Relaxed surfaces of Ba2LaPaO6 (Fm-3m)

Miller indices refer to the conventional cell with roughly a = 9.1 Å. A slab's termination, or an adsorbate's site, needn't be the most stable one. Unless it was free, the lattice is the bulk crystal's, which may come from another functional.

A (100) slab (6 Ba, 3 La, 18 O and 3 Pa atoms), relaxed in r2SCAN with the first 10 atoms held:
30
Lattice="6.3969 0 0 0 6.3969 0 0 0 27.2039" pbc="T T F"
O 3.198 3.198 12.423
Ba 3.198 0 12.519
Ba 0 3.198 12.519
O 0 0 12.615
Pa 0 0 14.781
O 1.532 1.532 14.781
O 4.865 1.532 14.781
La 3.198 3.198 14.781
O 1.532 4.865 14.781
O 4.865 4.865 14.781
O 0 0 7.924
O 3.198 3.198 8.115
Ba 3.198 0 8.321
Ba 0 3.198 8.321
La 0 0 10.171
O 1.667 1.667 10.226
O 4.73 1.667 10.226
Pa 3.198 3.198 10.234
O 1.667 4.73 10.226
O 4.73 4.73 10.226
O 0 0 17.025
Ba 3.198 0 17.117
Ba 0 3.198 17.117
O 3.198 3.198 17.123
O 1.694 1.694 19
O 4.702 1.694 19
O 1.694 4.702 19
O 4.702 4.702 19
La 0 0 19.236
Pa 3.198 3.198 19.182

A (100) slab (12 Ba, 6 La, 36 O and 6 Pa atoms), relaxed in r2SCAN with the first 28 atoms held:
60
Lattice="9.0466 0 0 0 9.0466 0 0 0 29.3699" pbc="T T F"
O 4.523 0 12.328
O 0 4.523 12.328
Ba 2.262 2.262 12.423
Ba 6.785 2.262 12.423
Ba 2.262 6.785 12.423
Ba 6.785 6.785 12.423
O 0 0 12.519
O 4.523 4.523 12.519
Pa 0 0 14.685
O 2.166 0 14.685
La 4.523 0 14.685
O 6.881 0 14.685
O 0 2.166 14.685
O 4.523 2.357 14.685
La 0 4.523 14.685
O 2.357 4.523 14.685
Pa 4.523 4.523 14.685
O 6.689 4.523 14.685
O 4.523 6.689 14.685
O 0 6.881 14.685
O 0 0 16.851
Ba 2.262 2.262 16.947
Ba 6.785 2.262 16.947
O 4.523 4.523 16.851
Ba 2.262 6.785 16.947
Ba 6.785 6.785 16.947
O 4.523 0 17.042
O 0 4.523 17.042
O 5.238 0 8.196
O 8.332 4.523 8.196
Ba 6.785 2.262 8.541
Ba 6.785 6.785 8.541
Pa 4.582 0 10.179
O 4.825 2.211 10.242
O 8.745 2.312 10.242
Pa 8.988 4.523 10.179
O 8.745 6.734 10.242
O 4.825 6.836 10.242
La 0.147 0 10.285
La 4.377 4.523 10.285
O 6.812 0 10.416
O 6.758 4.523 10.416
O 2.402 0 10.554
O 2.122 4.523 10.554
O 2.402 0 18.816
O 2.122 4.523 18.816
O 6.812 0 18.954
O 6.758 4.523 18.954
La 0.147 0 19.085
O 4.825 2.211 19.128
O 8.745 2.312 19.128
La 4.377 4.523 19.085
O 8.745 6.734 19.128
O 4.825 6.836 19.128
Pa 4.582 0 19.191
Pa 8.988 4.523 19.191
Ba 6.785 2.262 20.828
Ba 6.785 6.785 20.828
O 5.238 0 21.174
O 8.332 4.523 21.174

A (210) slab (12 Ba, 6 La, 36 O and 6 Pa atoms), relaxed in r2SCAN with the first 24 atoms held:
60
Lattice="9.0466 0 0 -4.5233 10.1144 0 0 0 27.9373" pbc="T T F"
O 4.523 1.937 11.903
Ba -2.262 7.08 11.946
Ba 2.262 7.08 11.946
O 0 2.108 11.989
O 0 9.146 12.872
Pa 0 4.046 12.957
O 2.166 4.046 12.957
La 4.523 4.046 12.957
O 6.881 4.046 12.957
O 4.523 9.06 13.043
O 0 5.983 13.926
Ba 2.262 1.011 13.969
Ba 6.785 1.011 13.969
O 4.523 6.154 14.011
O 0 3.077 14.895
O -2.357 8.092 14.98
La 0 8.092 14.98
O 2.357 8.092 14.98
Pa 4.523 8.092 14.98
O 4.523 2.992 15.066
O 4.523 10.029 15.949
O 4.523 0.086 16.034
Ba -2.262 5.057 15.992
Ba 2.262 5.057 15.992
Ba 2.423 9.397 8.308
O 2.315 6.528 8.831
O 8.298 1.216 9.043
O 4.161 4.04 8.955
La -0.057 6.089 9.042
O 4.961 0.728 9.112
Pa 4.481 6.032 9.061
O -2.377 5.603 9.162
O 4.673 8.08 9.357
Ba 6.578 2.876 9.915
Ba 2.259 2.838 10.25
O -0.299 7.853 10.289
O 0.291 4.819 10.81
La -4.483 10.107 10.842
Pa -0.011 10.011 10.947
O 2.163 9.579 11
O 2.359 0.261 11.161
O 4.419 5.814 11.165
O 6.687 1.762 16.776
O 0.104 6.323 16.773
O 2.36 2.558 16.938
Pa 4.534 2.126 16.99
La -0.04 2.03 17.095
O 4.233 7.318 17.127
O 4.822 4.284 17.648
Ba 2.264 9.299 17.687
Ba -2.055 9.261 18.022
O -0.15 4.057 18.58
O 4.086 1.295 18.825
O -2.146 6.534 18.775
O 0.749 0.807 18.894
La 4.58 6.048 18.895
Pa 0.042 6.106 18.876
O 0.363 8.098 18.982
O 2.209 5.609 19.106
Ba 2.1 2.74 19.629

A (111) slab (12 Ba, 6 La, 36 O and 6 Pa atoms), relaxed in r2SCAN with the first 22 atoms held:
60
Lattice="6.3969 0 0 0 11.0798 0 0 0 31.4692" pbc="T T F"
La 0 3.693 13.123
La 3.198 9.233 13.123
Ba 3.198 1.847 14.429
Ba 0 7.387 14.429
O 0 1.769 14.484
O 1.667 4.656 14.484
O 4.73 4.656 14.484
O 3.198 7.308 14.484
O 1.532 10.196 14.484
O 4.865 10.196 14.484
Pa 0 0 15.735
Pa 3.198 5.54 15.735
O 1.532 0.884 16.985
O 4.865 0.884 16.985
Ba 0 3.693 17.04
O 3.198 3.771 16.985
O 1.667 6.424 16.985
O 4.73 6.424 16.985
Ba 3.198 9.233 17.04
O 0 9.311 16.985
La 3.198 1.847 18.346
La 0 7.387 18.346
La 0 10.884 8.264
O 0 8.784 8.714
O 3.198 2.805 8.8
Ba 3.198 8.411 9.409
Ba 0 4.01 9.487
O 1.538 0.322 9.663
O 4.859 0.322 9.663
O 1.563 6.235 9.766
O 4.834 6.235 9.766
Pa 3.198 1.725 10.437
Pa 0 7.395 10.572
O 1.638 3.099 11.395
O 4.759 3.099 11.395
O 1.535 8.673 11.495
O 4.862 8.673 11.495
Ba 3.198 5.311 11.757
Ba 0 11.005 11.956
O 3.198 0.558 12.225
O 0 6.014 12.263
O 0 5.065 19.206
O 3.198 10.521 19.245
Ba 0 0.075 19.513
Ba 3.198 5.769 19.712
O 1.535 2.407 19.974
O 4.862 2.407 19.974
O 1.638 7.981 20.074
O 4.759 7.981 20.074
Pa 0 3.685 20.897
Pa 3.198 9.355 21.033
O 1.563 4.845 21.703
O 4.834 4.845 21.703
O 1.538 10.758 21.806
O 4.859 10.758 21.806
Ba 0 7.07 21.982
Ba 3.198 2.669 22.06
O 3.198 8.275 22.669
O 0 2.296 22.755
La 0 0.196 23.205

A (311) slab (16 Ba, 8 La, 48 O and 8 Pa atoms), relaxed in r2SCAN with the first 30 atoms held:
80
Lattice="11.0798 0 0 3.6933 12.2492 0 0 0 26.7106" pbc="T T F"
O 8.349 2.423 11.338
O 9.311 5.615 11.338
O 10.196 8.548 11.338
O 11.158 11.739 11.338
Pa 9.233 0.557 11.991
Pa 11.08 6.681 11.991
O 11.002 1.623 12.645
O 11.964 4.815 12.645
O 12.848 7.748 12.645
O 13.811 10.94 12.645
Ba 5.54 1.67 12.673
Ba 7.387 7.795 12.673
O 6.424 4.744 12.76
O 8.271 10.869 12.76
La 1.847 2.784 13.355
La 3.693 8.908 13.355
O 8.349 0.823 13.951
Ba 9.233 3.897 14.037
O 10.196 6.948 13.951
Ba 11.08 10.022 14.037
O 2.809 0.753 14.066
O 3.771 3.945 14.066
O 4.656 6.877 14.066
O 5.618 10.069 14.066
Pa 5.54 5.011 14.719
Pa 7.387 11.136 14.719
O 6.424 3.145 15.372
O 7.308 6.077 15.372
O 8.271 9.269 15.372
O 9.155 12.202 15.372
La 3.946 12.107 8.158
O 8.843 4.386 8.782
O 4.069 10.098 8.838
O 10.891 10.536 8.764
Ba 7.473 0.773 8.91
Ba 9.397 6.784 8.899
O 2.004 0.677 9.056
Pa 5.526 8.448 9.442
Pa 3.611 2.152 9.484
O 2.273 3.652 9.466
O 3.872 7.332 9.489
O 7.099 9.774 9.542
O 9.976 0.538 9.724
O 5.072 0.637 9.721
O 11.766 6.515 9.969
O 6.898 6.865 9.985
Ba 12.751 9.16 9.952
O 5.093 3.537 10.077
Ba 10.794 3.504 10.166
La 9.269 10.517 10.395
La 7.262 4.494 10.515
Ba 3.342 5.472 11.109
O 3.158 1.837 11.506
O 5.223 8.907 11.477
Ba 5.703 11.609 11.574
Ba 10.917 0.083 15.137
O 11.396 2.785 15.233
O 13.462 9.855 15.205
Ba 2.198 6.221 15.602
La 9.357 7.198 16.196
La 7.35 1.175 16.316
Ba 5.825 8.189 16.545
O 11.526 8.155 16.634
O 9.722 4.827 16.725
O 4.853 5.178 16.742
Ba 3.869 2.533 16.759
O 11.548 11.055 16.99
O 6.644 11.154 16.987
O 9.521 1.918 17.169
O 1.668 4.36 17.221
O 3.267 8.04 17.245
Pa 13.009 9.541 17.227
Pa 11.094 3.244 17.268
O 3.536 11.015 17.655
Ba 7.223 4.908 17.812
Ba 9.147 10.92 17.8
O 5.729 1.157 17.947
O 1.471 1.595 17.872
O 7.777 7.307 17.929
La 5.287 11.835 18.552
